Relaxed surfaces of TaAlAg (P4/nmm)

Miller indices refer to the conventional cell with roughly a = 2.9 Å, c = 24.6 Å. A slab's termination, or an adsorbate's site, needn't be the most stable one. Unless it was free, the lattice is the bulk crystal's, which may come from another functional.

A (001) slab (4 Ag, 4 Al and 4 Ta atoms), relaxed in RPBE with the first 6 atoms held:
12
Lattice="2.8746 0 0 0 2.8746 0 0 0 38.1462" pbc="T T F"
Ag 0.719 0.719 6.249
Ag 2.156 2.156 8.392
Ag 0.719 0.719 10.636
Al 2.156 2.156 12.631
Ta 0.719 0.719 14.671
Al 2.156 2.156 16.774
Ta 0.719 0.719 18.864
Ta 2.156 2.156 21.212
Al 0.719 0.719 23.306
Ta 2.156 2.156 25.409
Al 0.719 0.719 27.425
Ag 2.156 2.156 29.36

A (001) slab with O added as an adsorbate (20 Ag, 20 Al, 1 O and 20 Ta atoms), relaxed in RPBE with the first 30 atoms held:
61
Lattice="2.8746 5.7491 0 -5.7491 2.8746 0 0 0 38.1462" pbc="T T F"
Ag -5.031 3.593 6.249
Ag -2.156 3.593 6.249
Ag 0.719 3.593 6.249
Ag -2.156 6.468 6.249
Ag 0.719 6.468 6.249
Ag -3.593 2.156 8.392
Ag -0.719 2.156 8.392
Ag -3.593 5.031 8.392
Ag -0.719 5.031 8.392
Ag 2.156 5.031 8.392
Ag -5.031 3.593 10.636
Ag -2.156 3.593 10.636
Ag 0.719 3.593 10.636
Ag -2.156 6.468 10.636
Ag 0.719 6.468 10.636
Al -3.593 2.156 12.631
Al -0.719 2.156 12.631
Al -3.593 5.031 12.631
Al -0.719 5.031 12.631
Al 2.156 5.031 12.631
Ta -5.031 3.593 14.671
Ta -2.156 3.593 14.671
Ta 0.719 3.593 14.671
Ta -2.156 6.468 14.671
Ta 0.719 6.468 14.671
Al -3.593 2.156 16.774
Al -0.719 2.156 16.774
Al -3.593 5.031 16.774
Al -0.719 5.031 16.774
Al 2.156 5.031 16.774
Ta -5.03 3.593 18.865
Ta -2.155 3.591 18.865
Ta 0.717 3.592 18.864
Ta -2.156 6.466 18.864
Ta 0.719 6.467 18.865
Ta -3.591 2.153 21.215
Ta -0.718 2.152 21.222
Ta -3.595 5.026 21.214
Ta -0.717 5.024 21.213
Ta 2.155 5.029 21.214
Al -5.027 3.588 23.308
Al -2.16 3.593 23.309
Al 0.722 3.592 23.31
Al -2.157 6.463 23.303
Al 0.717 6.458 23.309
Ta -3.606 2.142 25.413
Ta -0.72 2.147 25.399
Ta -3.582 5.031 25.426
Ta -0.723 5.034 25.422
Ta 2.168 5.014 25.422
Al -5.028 3.63 27.41
Al -2.176 3.577 27.399
Al 0.7 3.602 27.395
Al -2.141 6.448 27.442
Al 0.73 6.452 27.406
O -2.033 6.324 29.234
Ag -0.942 2.143 29.302
Ag -3.576 2.626 29.507
Ag -0.396 4.8 29.548
Ag 2.263 5.28 29.593
Ag -4.082 5.333 29.731

A (001) slab with O added as an adsorbate (20 Ag, 20 Al, 1 O and 20 Ta atoms), relaxed in RPBE with the first 30 atoms held:
61
Lattice="2.8746 5.7491 0 -5.7491 2.8746 0 0 0 38.1462" pbc="T T F"
Ag -3.593 2.156 6.278
Ag -0.719 2.156 6.278
Ag -3.593 5.031 6.278
Ag -0.719 5.031 6.278
Ag 2.156 5.031 6.278
Al -5.031 3.593 8.218
Al -2.156 3.593 8.218
Al 0.719 3.593 8.218
Al -2.156 6.468 8.218
Al 0.719 6.468 8.218
Ta -3.593 2.156 10.235
Ta -0.719 2.156 10.235
Ta -3.593 5.031 10.235
Ta -0.719 5.031 10.235
Ta 2.156 5.031 10.235
Al -5.031 3.593 12.338
Al -2.156 3.593 12.338
Al 0.719 3.593 12.338
Al -2.156 6.468 12.338
Al 0.719 6.468 12.338
Ta -3.593 2.156 14.428
Ta -0.719 2.156 14.428
Ta -3.593 5.031 14.428
Ta -0.719 5.031 14.428
Ta 2.156 5.031 14.428
Ta -5.031 3.593 16.782
Ta -2.156 3.593 16.782
Ta 0.719 3.593 16.782
Ta -2.156 6.468 16.782
Ta 0.719 6.468 16.782
Al -3.593 2.156 18.87
Al -0.717 2.156 18.87
Al -3.594 5.032 18.87
Al -0.718 5.029 18.87
Al 2.155 5.03 18.87
Ta -5.032 3.595 20.961
Ta -2.155 3.595 20.961
Ta 0.719 3.593 20.971
Ta -2.157 6.466 20.961
Ta 0.72 6.466 20.961
Al -3.593 2.156 23.004
Al -0.724 2.155 23.012
Al -3.592 5.025 23.012
Al -0.72 5.036 23.012
Al 2.162 5.032 23.012
Ag -5.03 3.6 25.016
Ag -2.15 3.593 25.016
Ag 0.719 3.593 25.03
Ag -2.162 6.468 25.016
Ag 0.719 6.461 25.016
Ag -3.593 2.156 27.188
Ag -0.711 2.138 27.286
Ag -3.575 5.038 27.286
Ag -0.736 5.023 27.286
Ag 2.149 5.048 27.286
Ag 0.719 3.593 29.38
Ag -5.053 3.606 29.451
Ag -2.143 3.616 29.451
Ag -2.169 6.445 29.451
Ag 0.741 6.455 29.451
O -3.593 2.156 30.401

A (001) slab (20 Ag, 20 Al and 20 Ta atoms), relaxed in RPBE with the first 30 atoms held:
60
Lattice="2.8746 5.7491 0 -5.7491 2.8746 0 0 0 38.1462" pbc="T T F"
Ag -5.031 3.593 6.249
Ag -2.156 3.593 6.249
Ag 0.719 3.593 6.249
Ag -2.156 6.468 6.249
Ag 0.719 6.468 6.249
Ag -3.593 2.156 8.392
Ag -0.719 2.156 8.392
Ag -3.593 5.031 8.392
Ag -0.719 5.031 8.392
Ag 2.156 5.031 8.392
Ag -5.031 3.593 10.636
Ag -2.156 3.593 10.636
Ag 0.719 3.593 10.636
Ag -2.156 6.468 10.636
Ag 0.719 6.468 10.636
Al -3.593 2.156 12.631
Al -0.719 2.156 12.631
Al -3.593 5.031 12.631
Al -0.719 5.031 12.631
Al 2.156 5.031 12.631
Ta -5.031 3.593 14.671
Ta -2.156 3.593 14.671
Ta 0.719 3.593 14.671
Ta -2.156 6.468 14.671
Ta 0.719 6.468 14.671
Al -3.593 2.156 16.774
Al -0.719 2.156 16.774
Al -3.593 5.031 16.774
Al -0.719 5.031 16.774
Al 2.156 5.031 16.774
Ta -5.031 3.593 18.864
Ta -2.156 3.593 18.864
Ta 0.718 3.593 18.864
Ta -2.157 6.468 18.864
Ta 0.718 6.468 18.864
Ta -3.598 2.161 21.217
Ta -0.724 2.161 21.218
Ta -3.598 5.035 21.217
Ta -0.723 5.036 21.217
Ta 2.151 5.035 21.217
Al -5.037 3.6 23.308
Al -2.162 3.6 23.308
Al 0.712 3.6 23.308
Al -2.163 6.475 23.308
Al 0.712 6.474 23.308
Ta -3.601 2.163 25.398
Ta -0.726 2.163 25.399
Ta -3.601 5.038 25.399
Ta -0.726 5.037 25.398
Ta 2.148 5.038 25.398
Al -5.042 3.603 27.417
Al -2.166 3.603 27.417
Al 0.709 3.604 27.416
Al -2.167 6.48 27.418
Al 0.709 6.477 27.418
Ag -3.604 2.166 29.347
Ag -0.727 2.163 29.349
Ag -3.599 5.031 29.342
Ag -0.73 5.035 29.344
Ag 2.143 5.035 29.362
